Relaxed surfaces of MnAlW8 (Cmmm)

Miller indices refer to the conventional cell with roughly a = 22.1 Å, b = 4.5 Å, c = 3.1 Å. A slab's termination, or an adsorbate's site, needn't be the most stable one. Unless it was free, the lattice is the bulk crystal's, which may come from another functional.

A (100) slab (2 Al, 2 Mn and 16 W atoms), relaxed in r2SCAN with the first 4 atoms held:
20
Lattice="3.1789 0 0 0 8.8311 0 0 0 23.6433" pbc="T T F"
W 0 2.206 11.774
W 1.589 4.414 11.77
W 0 6.622 11.774
W 1.589 8.829 11.77
Mn 0 2.207 7.293
Mn 0 6.622 7.293
Al 1.589 0.001 7.396
Al 1.589 4.416 7.396
W 1.589 2.207 9.501
W 1.589 6.623 9.501
W 0 -0.001 9.58
W 0 4.415 9.58
W 0 0 14.03
W 1.589 2.208 14.029
W 0 4.416 14.03
W 1.589 6.623 14.029
W 1.589 0.003 16.211
W 0 2.211 16.211
W 1.589 4.419 16.211
W 0 6.626 16.211

A (511) slab (10 Al, 10 Mn and 80 W atoms), relaxed in r2SCAN:
100
Lattice="10.8816 0 0 -3.5141 12.795 0 0 0 23.7132" pbc="T T F"
Al -0.622 5.143 7.347
Al 4.819 5.143 7.347
W 0.109 0.097 7.449
W 5.55 0.097 7.449
Mn 2.082 5.153 7.36
Mn 7.522 5.153 7.36
W -1.649 10.324 7.446
W 1.079 10.336 7.45
W 3.791 10.324 7.446
W 6.52 10.336 7.45
W 2.825 0.085 7.457
W 8.266 0.085 7.457
W 1.043 2.617 7.512
W 3.772 2.585 7.516
W 6.484 2.617 7.512
W 9.213 2.585 7.516
W 0.218 7.768 7.467
W 2.935 7.771 7.466
W 5.659 7.768 7.467
W 8.376 7.771 7.466
W 1.903 1.364 9.629
W 7.344 1.364 9.629
Mn 0.136 3.894 9.637
Mn 5.577 3.894 9.637
W -1.654 6.424 9.6
W 1.057 6.397 9.577
W 3.787 6.424 9.6
W 6.498 6.397 9.577
W -0.722 9.006 9.618
W 1.994 9.01 9.612
W 4.719 9.006 9.618
W 7.435 9.01 9.612
W -2.539 11.593 9.632
W 0.182 11.587 9.62
W 2.902 11.593 9.632
W 5.623 11.587 9.62
W 4.621 1.396 9.659
W 10.062 1.396 9.659
Al 2.859 3.904 9.655
Al 8.3 3.904 9.655
W -0.779 5.105 11.822
W 1.938 5.131 11.834
W 4.662 5.105 11.822
W 7.379 5.131 11.834
W 0.138 7.701 11.837
W 2.859 7.7 11.833
W 5.578 7.701 11.837
W 8.3 7.7 11.833
W 0.051 0.068 11.879
W 2.767 0.095 11.891
W 5.491 0.068 11.879
W 8.208 0.095 11.891
Al 0.994 2.6 11.857
Mn 3.715 2.6 11.857
Al 6.435 2.6 11.857
Mn 9.155 2.6 11.857
W -1.663 10.294 11.877
W 1.056 10.295 11.88
W 3.777 10.294 11.877
W 6.497 10.295 11.88
Mn 1.853 1.306 14.076
Al 4.57 1.296 14.059
Mn 7.293 1.306 14.076
Al 10.011 1.296 14.059
W 0.085 3.836 14.084
W 2.808 3.804 14.054
W 5.526 3.836 14.084
W 8.249 3.804 14.054
W -1.708 6.408 14.093
W 1.013 6.402 14.081
W 3.733 6.408 14.093
W 6.454 6.402 14.081
W -0.804 8.988 14.095
W 1.921 8.985 14.101
W 4.637 8.988 14.095
W 7.362 8.985 14.101
W -2.583 11.597 14.136
W 0.128 11.57 14.113
W 2.858 11.597 14.136
W 5.569 11.57 14.113
W 0.946 2.582 16.201
W 3.657 2.614 16.198
W 6.386 2.582 16.201
W 9.098 2.614 16.198
W -1.744 10.227 16.246
W 0.98 10.223 16.247
W 3.697 10.227 16.246
W 6.421 10.223 16.247
W -0.837 5.114 16.256
W 1.879 5.102 16.264
W 4.604 5.114 16.256
W 7.32 5.102 16.264
W 0.124 7.67 16.267
W 2.836 7.659 16.263
W 5.565 7.67 16.267
W 8.277 7.659 16.263
Mn 5.348 0.047 16.354
Mn 10.788 0.047 16.354
Al 2.61 0.057 16.366
Al 8.051 0.057 16.366
